Relaxed structures from a DFT study of an adatom of S on free-standing monolayer TiS3

They can include metastable forms and reference structures, such as a clean host or a free molecule. Learned potentials proposed many of the starting structures, and made any amorphous part.

A slab (S241Ti80, charge +2), relaxed in r2SCAN+rVV10:
321
Lattice="27.2093 0 0 0 25.0337 0 0 0 22" pbc="T T F"
S 10.197 1.485 7.142
S 13.604 1.485 7.137
S 17.01 1.487 7.142
S 20.414 1.491 7.149
S 10.196 3.519 7.143
S 13.604 3.52 7.138
S 17.011 3.521 7.142
S 10.199 6.48 7.149
S 13.605 6.481 7.145
S 17.011 6.482 7.148
S 10.198 8.514 7.147
S 13.604 8.515 7.144
S 17.011 8.515 7.147
S 3.396 11.479 7.149
S 6.799 11.469 7.144
S 10.205 11.475 7.133
S 13.607 11.478 7.133
S 17.009 11.477 7.135
S 20.414 11.47 7.146
S 0.002 13.512 7.141
S 3.398 13.512 7.142
S 6.799 13.502 7.129
S 10.203 13.509 7.131
S 13.606 13.512 7.131
S 17.009 13.51 7.133
S 20.413 13.503 7.132
S 23.814 13.509 7.141
S 0.002 16.473 7.103
S 3.406 16.475 7.087
S 6.825 16.454 7.098
S 10.221 16.481 7.105
S 13.609 16.486 7.114
S 16.996 16.481 7.108
S 20.391 16.452 7.105
S 23.809 16.464 7.102
S 3.422 18.509 7.074
S 6.832 18.488 7.069
S 10.222 18.516 7.105
S 13.608 18.522 7.114
S 16.994 18.517 7.11
S 20.382 18.486 7.077
S 23.789 18.497 7.077
S 27.206 18.508 7.062
S -0.002 21.521 7.125
S 3.401 21.523 7.115
S 6.801 21.535 7.106
S 10.203 21.514 7.116
S 13.607 21.511 7.117
S 17.011 21.515 7.119
S 20.413 21.539 7.113
S 23.81 21.533 7.122
S 13.607 23.547 7.119
S 6.803 23.569 7.135
S 10.208 23.55 7.118
S 17.007 23.551 7.12
S 20.413 23.573 7.139
S 0 1.483 7.174
S 3.393 1.484 7.166
S 6.792 1.488 7.151
S 23.815 1.489 7.162
S 0.001 3.516 7.179
S 3.393 3.517 7.174
S 6.791 3.521 7.16
S 20.417 3.525 7.157
S 23.818 3.522 7.173
S 0.001 6.481 7.172
S 3.397 6.481 7.167
S 6.796 6.479 7.159
S 20.414 6.481 7.157
S 23.815 6.483 7.166
S 0.002 8.515 7.166
S 3.397 8.515 7.165
S 6.795 8.512 7.155
S 20.415 8.515 7.154
S 23.815 8.516 7.163
S 0.002 11.479 7.158
S 23.816 11.476 7.153
S 0 23.557 7.163
S 3.4 23.558 7.151
S 23.816 23.567 7.165
Ti 8.502 2.501 8.647
Ti 11.903 2.502 8.637
Ti 15.304 2.503 8.637
Ti 18.705 2.504 8.645
Ti 11.904 7.499 8.644
Ti 15.306 7.499 8.643
Ti 18.708 7.5 8.65
Ti 1.702 12.505 8.649
Ti 5.103 12.497 8.639
Ti 8.506 12.493 8.632
Ti 11.906 12.496 8.631
Ti 15.305 12.496 8.632
Ti 18.705 12.494 8.634
Ti 22.11 12.496 8.641
Ti 25.513 12.504 8.65
Ti 1.708 17.508 8.573
Ti 5.133 17.478 8.573
Ti 8.529 17.489 8.598
Ti 11.914 17.502 8.613
Ti 15.298 17.502 8.616
Ti 18.683 17.487 8.605
Ti 22.078 17.473 8.581
Ti 25.51 17.498 8.58
Ti 1.713 22.512 8.617
Ti 5.12 22.534 8.622
Ti 8.52 22.535 8.617
Ti 11.91 22.528 8.617
Ti 15.301 22.529 8.618
Ti 18.69 22.538 8.622
Ti 22.09 22.542 8.631
Ti 25.505 22.516 8.627
Ti 1.702 2.498 8.676
Ti 5.101 2.498 8.663
Ti 22.108 2.504 8.659
Ti 25.51 2.5 8.674
Ti 1.701 7.502 8.669
Ti 5.1 7.499 8.662
Ti 8.502 7.498 8.651
Ti 22.111 7.502 8.66
Ti 25.512 7.503 8.668
S 1.71 20.018 9.443
S 5.214 20.002 9.388
S 21.987 20 9.389
S 25.455 20.018 9.41
S 8.5 4.994 9.55
S 11.903 4.996 9.541
S 15.306 4.996 9.54
S 18.709 4.996 9.548
S 8.502 10.002 9.542
S 11.904 10.002 9.537
S 15.307 10.002 9.537
S 18.709 10.003 9.543
S 1.7 15.04 9.523
S 5.103 15.016 9.515
S 8.511 15.006 9.514
S 11.908 15.009 9.518
S 15.305 15.01 9.52
S 18.703 15.006 9.519
S 22.11 15.015 9.522
S 25.515 15.037 9.528
S 8.519 20.014 9.484
S 11.907 20.018 9.501
S 15.309 20.019 9.503
S 18.697 20.016 9.49
S 8.502 25.022 9.532
S 11.904 25.023 9.523
S 15.305 25.024 9.524
S 18.707 25.025 9.533
S 1.7 4.993 9.571
S 5.098 4.992 9.562
S 22.112 4.996 9.56
S 25.511 4.994 9.57
S 1.7 10.013 9.557
S 5.099 10.007 9.551
S 22.113 10.008 9.552
S 25.512 10.012 9.558
S 1.697 24.998 9.572
S 5.094 25.008 9.552
S 22.114 25.014 9.553
S 25.513 25.001 9.574
S 0.001 2.484 10.448
S 3.402 2.479 10.442
S 6.804 2.485 10.425
S 10.205 2.49 10.413
S 13.604 2.492 10.408
S 17.004 2.492 10.412
S 20.405 2.489 10.423
S 23.805 2.486 10.438
S 0.002 7.507 10.44
S 3.401 7.503 10.437
S 6.803 7.5 10.427
S 10.205 7.499 10.418
S 13.605 7.499 10.414
S 17.006 7.5 10.417
S 20.407 7.502 10.425
S 23.809 7.505 10.435
S 0.003 12.535 10.422
S 3.401 12.526 10.415
S 6.805 12.512 10.405
S 10.206 12.507 10.403
S 13.606 12.507 10.403
S 17.006 12.507 10.404
S 20.408 12.512 10.407
S 23.812 12.525 10.417
S 3.405 17.532 10.352
S 6.813 17.51 10.361
S 10.208 17.515 10.381
S 13.607 17.518 10.389
S 17.005 17.516 10.386
S 20.4 17.509 10.368
S 23.814 17.528 10.365
S 0.015 17.574 10.368
S 3.378 22.475 10.426
S 6.805 22.512 10.394
S 10.205 22.518 10.392
S 13.606 22.518 10.392
S 17.006 22.519 10.395
S 20.406 22.516 10.4
S 23.838 22.476 10.437
S 0.021 22.494 10.463
Ti 3.607 20.003 11.043
Ti 23.575 19.995 11.035
Ti 27.134 20.145 11.074
Ti 16.995 -0.002 11.3
Ti 20.391 -0.002 11.312
Ti 23.795 0.004 11.333
Ti 0.001 5.006 11.342
Ti 3.404 5.001 11.338
Ti 6.806 4.998 11.326
Ti 10.207 4.998 11.315
Ti 13.604 4.999 11.31
Ti 17.002 5 11.314
Ti 20.403 5.002 11.324
Ti 23.806 5.006 11.336
Ti 0.003 10.021 11.329
Ti 3.404 10.015 11.325
Ti 6.806 10.006 11.316
Ti 10.206 10.002 11.31
Ti 13.605 10.002 11.307
Ti 17.004 10.002 11.31
Ti 20.406 10.006 11.317
Ti 23.809 10.014 11.325
Ti 0.008 15.049 11.304
Ti 3.406 15.03 11.296
Ti 6.811 15.008 11.284
Ti 10.21 15.005 11.289
Ti 13.605 15.006 11.292
Ti 17.001 15.005 11.292
Ti 20.401 15.006 11.29
Ti 23.81 15.021 11.3
Ti 6.876 20.026 11.251
Ti 10.227 20.025 11.274
Ti 13.604 20.024 11.28
Ti 16.98 20.027 11.279
Ti 20.327 20.029 11.263
Ti 3.411 25.017 11.336
Ti 6.816 25.023 11.31
Ti 10.212 25.028 11.299
Ti 13.604 25.029 11.295
Ti 0.003 0.011 11.351
S 25.476 19.252 12.641
S 5.15 18.985 12.678
S 22.06 18.983 12.686
S 1.75 19.338 12.653
S 4.973 21.01 12.735
S 22.243 21.008 12.736
S 1.711 0.989 12.843
S 5.109 0.993 12.823
S 8.507 1.001 12.808
S 11.905 1.006 12.8
S 15.302 1.008 12.801
S 18.7 1.007 12.81
S 22.099 1.004 12.827
S 25.506 1.03 12.829
S 1.702 3.986 12.839
S 5.108 3.979 12.829
S 8.509 3.979 12.818
S 11.907 3.979 12.811
S 15.303 3.98 12.81
S 18.701 3.982 12.816
S 22.102 3.983 12.825
S 25.505 3.998 12.848
S 1.704 6.02 12.837
S 5.108 6.014 12.832
S 8.509 6.013 12.82
S 11.906 6.014 12.812
S 15.302 6.015 12.812
S 18.7 6.016 12.819
S 22.101 6.017 12.832
S 25.506 6.032 12.827
S 1.703 9.012 12.832
S 5.104 8.995 12.818
S 8.505 8.99 12.813
S 11.906 8.988 12.809
S 15.305 8.988 12.809
S 18.706 8.99 12.814
S 22.108 8.993 12.817
S 25.51 9.015 12.837
S 1.705 11.047 12.818
S 5.109 11.029 12.821
S 8.509 11.025 12.81
S 11.907 11.022 12.806
S 15.304 11.022 12.806
S 18.702 11.025 12.81
S 22.103 11.027 12.822
S 25.508 11.05 12.814
S 5.106 14.002 12.779
S 8.504 13.996 12.788
S 11.905 13.993 12.792
S 15.305 13.993 12.793
S 18.706 13.994 12.793
S 22.106 13.996 12.784
S 1.704 14.059 12.809
S 25.514 14.054 12.815
S 5.108 16.035 12.796
S 8.505 16.03 12.784
S 11.905 16.028 12.789
S 15.307 16.027 12.791
S 18.709 16.029 12.788
S 22.11 16.03 12.801
S 1.711 16.099 12.781
S 25.512 16.091 12.78
S 8.536 18.995 12.754
S 11.914 18.999 12.77
S 15.296 19 12.772
S 18.672 18.997 12.762
S 8.47 21.032 12.789
S 11.896 21.036 12.786
S 15.311 21.037 12.788
S 18.736 21.035 12.797
S 1.701 23.983 12.836
S 5.124 23.992 12.819
S 8.52 24.001 12.798
S 11.91 24.005 12.793
S 15.3 24.007 12.794
S 18.69 24.006 12.799
S 22.084 24.003 12.815
S 25.493 24.031 12.846
S 25.969 21.119 13.367
S 1.89 20.906 14.006
S 0.085 20.78 14.938

A slab (S145Ti48, charge +1, net moment 1 μB), relaxed in rev-vdW-DF2:
193
Lattice="20.3789 0 0 0 19.9702 0 0 0 22" pbc="T T F"
S 3.409 13.468 6.734
S 13.573 13.466 6.73
S 3.409 16.465 6.734
S 13.573 16.468 6.729
S 3.387 1.467 6.792
S 6.789 1.465 6.784
S 10.192 1.465 6.784
S 13.595 1.469 6.79
S 16.987 1.458 6.805
S 20.375 1.458 6.805
S 3.385 3.522 6.801
S 6.788 3.52 6.785
S 10.192 3.52 6.784
S 13.597 3.523 6.8
S 16.988 3.513 6.809
S 20.373 3.513 6.81
S 3.386 6.441 6.8
S 6.789 6.443 6.785
S 10.192 6.443 6.785
S 13.596 6.441 6.799
S 16.988 6.448 6.809
S 20.374 6.448 6.809
S 3.387 8.495 6.792
S 6.789 8.498 6.784
S 10.193 8.498 6.784
S 13.596 8.495 6.791
S 16.987 8.503 6.805
S 20.375 8.503 6.805
S 0 11.436 6.766
S 3.406 11.412 6.762
S 6.797 11.43 6.755
S 10.183 11.43 6.754
S 13.575 11.411 6.761
S 16.985 11.436 6.763
S 0.006 13.492 6.759
S 6.798 13.487 6.752
S 10.184 13.487 6.752
S 16.979 13.493 6.759
S 0.004 16.438 6.758
S 6.797 16.446 6.754
S 10.184 16.446 6.753
S 16.98 16.438 6.758
S 3.403 18.521 6.764
S 6.796 18.503 6.754
S 10.184 18.503 6.753
S 13.576 18.523 6.762
S 16.988 18.494 6.767
S 20.375 18.495 6.771
Ti 1.716 12.454 8.246
Ti 15.266 12.453 8.243
Ti 1.715 17.476 8.246
Ti 15.266 17.478 8.242
Ti 1.692 2.485 8.304
Ti 5.092 2.491 8.286
Ti 8.491 2.492 8.28
Ti 11.889 2.492 8.285
Ti 15.29 2.486 8.303
Ti 18.681 2.481 8.31
Ti 1.693 7.477 8.304
Ti 5.092 7.472 8.286
Ti 8.491 7.472 8.28
Ti 11.89 7.472 8.285
Ti 15.29 7.477 8.303
Ti 18.681 7.48 8.31
Ti 5.108 12.456 8.253
Ti 8.491 12.461 8.255
Ti 11.874 12.455 8.251
Ti 18.682 12.477 8.258
Ti 18.682 17.449 8.263
Ti 5.107 17.477 8.253
Ti 8.49 17.473 8.255
Ti 11.874 17.478 8.251
S 1.804 14.968 9.049
S 15.164 14.969 9.042
S 5.108 14.967 9.131
S 8.49 14.967 9.139
S 11.872 14.967 9.131
S 1.691 4.981 9.202
S 5.091 4.982 9.188
S 8.491 4.982 9.182
S 11.891 4.982 9.187
S 15.291 4.981 9.201
S 18.681 4.981 9.206
S 1.695 9.983 9.181
S 5.097 9.972 9.17
S 8.491 9.973 9.166
S 11.885 9.972 9.169
S 15.287 9.983 9.179
S 18.681 9.998 9.189
S 18.685 14.956 9.168
S 1.695 19.949 9.182
S 15.287 19.95 9.179
S 18.681 19.933 9.19
S 5.096 19.962 9.17
S 8.49 19.961 9.166
S 11.885 19.962 9.168
S 0.008 12.498 10.047
S 3.408 12.473 10.034
S 6.797 12.472 10.039
S 10.187 12.472 10.038
S 13.575 12.473 10.031
S 16.977 12.497 10.041
S 16.976 17.434 10.044
S 3.406 17.461 10.035
S 6.796 17.462 10.039
S 10.186 17.463 10.038
S 13.575 17.461 10.032
S 3.397 2.481 10.073
S 6.794 2.486 10.062
S 10.188 2.486 10.061
S 13.584 2.482 10.071
S 16.987 2.468 10.09
S 20.373 2.468 10.091
S 3.398 7.481 10.072
S 6.794 7.478 10.062
S 10.188 7.478 10.062
S 13.584 7.481 10.071
S 16.987 7.494 10.09
S 20.374 7.494 10.091
S 0.006 17.431 10.051
Ti 16.761 14.971 10.735
Ti 0.224 14.967 10.768
Ti 6.795 9.973 10.948
Ti 10.187 9.972 10.947
Ti 3.464 14.971 10.917
Ti 6.81 14.97 10.928
Ti 10.175 14.97 10.928
Ti 13.52 14.972 10.919
Ti 6.795 19.962 10.948
Ti 10.186 19.962 10.947
Ti -0.001 4.981 10.984
Ti 3.396 4.981 10.973
Ti 6.793 4.982 10.963
Ti 10.188 4.982 10.962
Ti 13.585 4.982 10.971
Ti 16.983 4.981 10.984
Ti 0.001 10.01 10.971
Ti 3.401 9.979 10.953
Ti 13.581 9.979 10.951
Ti 16.982 10.009 10.97
Ti 0.002 19.923 10.971
Ti 16.981 19.924 10.969
Ti 3.401 19.954 10.954
Ti 13.58 19.955 10.951
S 18.67 14.896 12.265
S 1.699 1.002 12.449
S 8.491 1.015 12.449
S 15.283 1.001 12.449
S 8.492 8.949 12.449
S 1.7 8.961 12.45
S 15.282 8.96 12.446
S 5.101 11.008 12.447
S 8.491 11.005 12.445
S 11.881 11.008 12.445
S 18.68 11.126 12.41
S 1.714 13.94 12.387
S 5.113 13.938 12.424
S 8.492 13.939 12.426
S 11.872 13.938 12.424
S 15.279 13.937 12.37
S 1.681 15.997 12.392
S 5.102 15.998 12.431
S 8.492 15.998 12.43
S 11.882 15.999 12.431
S 15.31 15.995 12.39
S 18.679 18.806 12.407
S 5.103 18.926 12.446
S 8.491 18.929 12.444
S 11.879 18.926 12.444
S 18.68 0.896 12.523
S 5.096 1.011 12.452
S 11.887 1.012 12.451
S 1.702 3.954 12.478
S 5.099 3.954 12.466
S 8.491 3.954 12.461
S 11.883 3.954 12.465
S 15.279 3.953 12.476
S 18.68 3.951 12.48
S 1.702 6.01 12.477
S 5.098 6.009 12.466
S 8.491 6.01 12.461
S 11.884 6.01 12.465
S 15.279 6.009 12.477
S 18.68 6.01 12.481
S 5.097 8.952 12.451
S 11.887 8.953 12.451
S 18.68 9.065 12.52
S 1.71 11.016 12.47
S 15.271 11.015 12.47
S 1.712 18.917 12.473
S 15.268 18.916 12.466
S 18.472 15.455 14.34
S 20.158 15.356 15.271

A slab (S241Ti80, charge +1, net moment 1 μB), relaxed in r2SCAN+rVV10:
321
Lattice="27.2093 0 0 0 25.0337 0 0 0 22" pbc="T T F"
S 0.01 18.521 6.745
S 3.42 18.5 6.733
S 20.388 18.498 6.73
S 23.8 18.521 6.744
S 0.008 21.508 6.746
S 3.419 21.534 6.734
S 20.39 21.534 6.731
S 23.802 21.508 6.746
S 3.393 1.489 6.79
S 6.796 1.486 6.784
S 10.201 1.484 6.779
S 13.607 1.484 6.778
S 17.012 1.486 6.783
S 20.416 1.489 6.789
S 23.812 1.478 6.801
S 27.206 1.478 6.801
S 3.391 3.522 6.803
S 6.797 3.52 6.786
S 10.202 3.519 6.78
S 13.606 3.519 6.78
S 17.011 3.52 6.785
S 20.417 3.523 6.802
S 23.814 3.512 6.809
S 27.205 3.513 6.81
S 3.392 6.483 6.808
S 6.794 6.483 6.796
S 10.2 6.483 6.788
S 13.608 6.483 6.788
S 17.014 6.483 6.795
S 20.417 6.482 6.807
S 23.812 6.482 6.816
S 27.206 6.482 6.816
S 3.391 8.517 6.808
S 6.794 8.517 6.796
S 10.2 8.518 6.788
S 13.608 8.518 6.788
S 17.014 8.517 6.795
S 20.418 8.517 6.807
S 23.812 8.516 6.816
S 27.206 8.516 6.816
S 3.393 11.477 6.802
S 6.798 11.48 6.787
S 10.202 11.483 6.781
S 13.606 11.482 6.781
S 17.01 11.48 6.786
S 20.416 11.476 6.801
S 23.813 11.485 6.808
S 27.206 11.485 6.809
S 3.393 13.511 6.79
S 6.796 13.515 6.784
S 10.201 13.517 6.78
S 13.607 13.517 6.779
S 17.012 13.514 6.783
S 20.416 13.51 6.788
S 23.812 13.519 6.8
S 27.206 13.519 6.8
S 0.003 16.486 6.758
S 3.417 16.465 6.76
S 6.816 16.484 6.76
S 10.208 16.49 6.766
S 13.599 16.49 6.766
S 16.991 16.484 6.759
S 20.39 16.463 6.758
S 23.807 16.486 6.755
S 6.815 18.52 6.757
S 10.208 18.525 6.764
S 13.6 18.525 6.764
S 16.993 18.52 6.757
S 6.813 21.513 6.759
S 10.207 21.509 6.764
S 13.601 21.509 6.764
S 16.995 21.513 6.759
S 0 23.544 6.767
S 6.814 23.549 6.76
S 10.208 23.545 6.765
S 13.6 23.545 6.765
S 16.994 23.549 6.759
S 23.81 23.543 6.764
S 3.414 23.568 6.763
S 20.393 23.569 6.762
Ti 1.723 17.496 8.241
Ti 22.085 17.494 8.238
Ti 25.509 17.519 8.244
Ti 1.721 22.533 8.243
Ti 22.087 22.533 8.24
Ti 1.697 2.493 8.304
Ti 5.101 2.5 8.289
Ti 8.503 2.5 8.281
Ti 11.904 2.5 8.278
Ti 15.306 2.501 8.28
Ti 18.708 2.501 8.288
Ti 22.112 2.493 8.302
Ti 25.509 2.488 8.308
Ti 1.696 7.499 8.315
Ti 5.098 7.5 8.301
Ti 8.501 7.501 8.29
Ti 11.904 7.501 8.286
Ti 15.308 7.5 8.289
Ti 18.711 7.5 8.3
Ti 22.113 7.499 8.314
Ti 25.509 7.499 8.319
Ti 1.697 12.506 8.302
Ti 5.101 12.5 8.289
Ti 8.503 12.501 8.282
Ti 11.904 12.502 8.279
Ti 15.305 12.5 8.281
Ti 18.707 12.499 8.287
Ti 22.111 12.505 8.301
Ti 25.509 12.51 8.307
Ti 5.123 17.498 8.255
Ti 8.514 17.507 8.265
Ti 11.904 17.509 8.267
Ti 15.295 17.507 8.264
Ti 18.685 17.497 8.254
Ti 5.122 22.535 8.257
Ti 8.513 22.528 8.264
Ti 11.904 22.526 8.267
Ti 15.295 22.527 8.264
Ti 18.687 22.535 8.255
Ti 25.51 22.504 8.25
S 1.808 20.019 9.047
S 21.992 20.018 9.042
S 5.119 20.017 9.135
S 18.688 20.017 9.136
S 25.513 20.005 9.141
S 1.696 4.99 9.206
S 5.098 4.996 9.194
S 8.501 4.998 9.184
S 11.904 4.998 9.18
S 15.307 4.998 9.183
S 18.71 4.996 9.193
S 22.113 4.989 9.206
S 25.509 4.987 9.21
S 1.696 10.009 9.206
S 5.098 10.004 9.194
S 8.501 10.003 9.184
S 11.904 10.003 9.18
S 15.307 10.003 9.184
S 18.71 10.004 9.193
S 22.113 10.009 9.205
S 25.509 10.01 9.209
S 1.699 15.024 9.177
S 5.106 15.009 9.171
S 8.505 15.009 9.169
S 11.904 15.01 9.168
S 15.303 15.009 9.168
S 18.702 15.009 9.169
S 22.109 15.023 9.175
S 25.509 15.039 9.182
S 8.506 20.018 9.152
S 11.904 20.018 9.156
S 15.302 20.018 9.152
S 1.698 25.008 9.179
S 5.105 25.025 9.171
S 8.505 25.026 9.168
S 11.904 25.025 9.167
S 15.303 25.025 9.167
S 18.703 25.025 9.169
S 22.11 25.009 9.177
S 25.51 24.992 9.185
S 10.204 2.494 10.049
S 13.604 2.494 10.049
S 10.204 12.507 10.05
S 13.604 12.507 10.05
S 0.004 17.547 10.026
S 3.412 17.517 10.02
S 6.808 17.515 10.033
S 10.205 17.516 10.038
S 13.603 17.516 10.038
S 17.001 17.515 10.032
S 20.396 17.517 10.018
S 23.805 17.546 10.02
S 0 22.48 10.033
S 3.41 22.517 10.024
S 6.807 22.52 10.033
S 10.205 22.52 10.038
S 13.604 22.52 10.037
S 17.002 22.52 10.032
S 20.398 22.517 10.022
S 23.808 22.482 10.028
S 3.402 2.485 10.064
S 6.804 2.493 10.054
S 17.005 2.493 10.053
S 20.406 2.485 10.063
S 23.813 2.468 10.078
S 27.205 2.468 10.079
S 3.401 7.5 10.077
S 6.803 7.5 10.064
S 10.204 7.5 10.057
S 13.605 7.5 10.056
S 17.006 7.5 10.064
S 20.408 7.499 10.076
S 23.811 7.499 10.089
S 27.206 7.499 10.089
S 3.402 12.515 10.063
S 6.804 12.508 10.055
S 17.005 12.508 10.054
S 20.406 12.514 10.062
S 23.813 12.53 10.077
S 27.205 12.53 10.078
Ti 0.208 20.018 10.738
Ti 23.605 20.023 10.717
Ti 13.604 4.998 10.95
Ti 3.407 15.017 10.941
Ti 6.809 15.009 10.94
Ti 10.206 15.008 10.939
Ti 13.603 15.008 10.939
Ti 17 15.009 10.939
Ti 20.401 15.017 10.939
Ti 3.467 20.025 10.904
Ti 6.827 20.021 10.921
Ti 10.21 20.02 10.928
Ti 13.599 20.02 10.928
Ti 16.983 20.021 10.921
Ti 20.343 20.025 10.904
Ti 3.409 25.017 10.943
Ti 6.81 25.027 10.939
Ti 10.206 25.028 10.938
Ti 13.602 25.028 10.937
Ti 16.999 25.027 10.938
Ti 20.399 25.017 10.94
Ti 0 4.985 10.978
Ti 3.403 4.993 10.969
Ti 6.805 4.997 10.957
Ti 10.205 4.998 10.95
Ti 17.004 4.997 10.957
Ti 20.406 4.992 10.968
Ti 23.809 4.985 10.978
Ti 0 10.014 10.977
Ti 3.402 10.007 10.968
Ti 6.805 10.004 10.957
Ti 10.205 10.003 10.951
Ti 13.604 10.003 10.95
Ti 17.004 10.004 10.957
Ti 20.406 10.007 10.967
Ti 23.809 10.014 10.977
Ti 0.001 15.049 10.955
Ti 23.808 15.048 10.953
Ti 0.003 24.985 10.956
Ti 23.806 24.986 10.954
S 22.102 19 12.348
S 25.495 19.854 12.279
S 1.699 0.987 12.439
S 5.101 1 12.445
S 8.504 1.006 12.442
S 11.905 1.008 12.44
S 15.305 1.006 12.441
S 18.708 1 12.443
S 22.109 0.987 12.438
S 11.904 3.979 12.449
S 11.904 11.022 12.45
S 1.701 14.011 12.436
S 5.102 14.001 12.443
S 8.504 13.995 12.442
S 11.904 13.994 12.441
S 15.304 13.995 12.441
S 18.706 14.001 12.442
S 22.107 14.011 12.434
S 5.108 16.036 12.438
S 8.506 16.03 12.438
S 11.904 16.029 12.438
S 15.302 16.03 12.437
S 18.7 16.035 12.436
S 25.508 16.154 12.394
S 1.716 19 12.356
S 5.12 19 12.413
S 8.51 19 12.424
S 11.904 19 12.428
S 15.299 19 12.424
S 18.69 19 12.413
S 1.654 21.033 12.376
S 5.098 21.038 12.425
S 8.503 21.037 12.429
S 11.905 21.036 12.431
S 15.307 21.037 12.429
S 18.713 21.038 12.425
S 22.16 21.034 12.375
S 25.509 23.878 12.389
S 5.113 23.999 12.437
S 8.509 24.005 12.437
S 11.904 24.006 12.436
S 15.3 24.005 12.436
S 18.696 23.999 12.435
S 25.509 0.881 12.51
S 25.509 3.948 12.46
S 1.707 3.971 12.475
S 5.109 3.975 12.461
S 8.508 3.978 12.453
S 15.301 3.978 12.452
S 18.699 3.975 12.46
S 22.102 3.97 12.474
S 1.703 6.006 12.471
S 5.106 6.01 12.464
S 8.506 6.013 12.455
S 11.904 6.014 12.451
S 15.303 6.013 12.454
S 18.703 6.01 12.463
S 22.105 6.006 12.471
S 25.509 5.984 12.491
S 1.703 8.993 12.471
S 5.106 8.99 12.463
S 8.506 8.988 12.455
S 11.904 8.987 12.451
S 15.303 8.988 12.454
S 18.703 8.99 12.463
S 22.105 8.993 12.47
S 25.509 9.013 12.489
S 1.706 11.029 12.474
S 5.109 11.025 12.461
S 8.507 11.023 12.453
S 15.301 11.023 12.452
S 18.7 11.025 12.46
S 22.102 11.029 12.474
S 25.509 11.05 12.461
S 25.508 14.115 12.503
S 1.709 16.046 12.458
S 22.098 16.046 12.455
S 1.716 23.987 12.458
S 22.092 23.987 12.454
S 25.299 20.613 14.255
S 26.898 20.339 15.27
